Relaxed structures from a DFT study of ZrO2 (P21/c)

They can include metastable forms and reference structures, such as a clean host or a free molecule. Learned potentials proposed many of the starting structures, and made any amorphous part.

A crystal (ZrO2), relaxed in rev-vdW-DF2:
{"group": "P2_1/c", "cell": {"a": 5.151, "b": 5.241, "c": 5.323, "beta": 99.35}, "sites": [["O", "4e", 0.0715, 0.1617, 0.8396], ["O", "4e", 0.448, 0.742, 0.9794], ["Zr", "4e", 0.2768, 0.0424, 0.2096]]}

A crystal (ZrO2), relaxed in rev-vdW-DF2:
{"group": "Pbca", "cell": {"a": 5.221, "b": 5.322, "c": 10.223}, "sites": [["O", "8c", 0.1674, 0.1683, 0.0334], ["O", "8c", 0.2478, 0.087, 0.276], ["Zr", "8c", 0.0416, 0.6591, 0.6383]]}

A crystal (ZrO2), relaxed in rev-vdW-DF2:
{"group": "Pnma", "cell": {"a": 7.685, "b": 3.443, "c": 5.422}, "sites": [["O", "4c", 0.1102, 0.25, 0.1079], ["O", "4c", 0.1421, 0.25, 0.6284], ["Zr", "4c", 0.1694, 0.75, 0.8549]]}
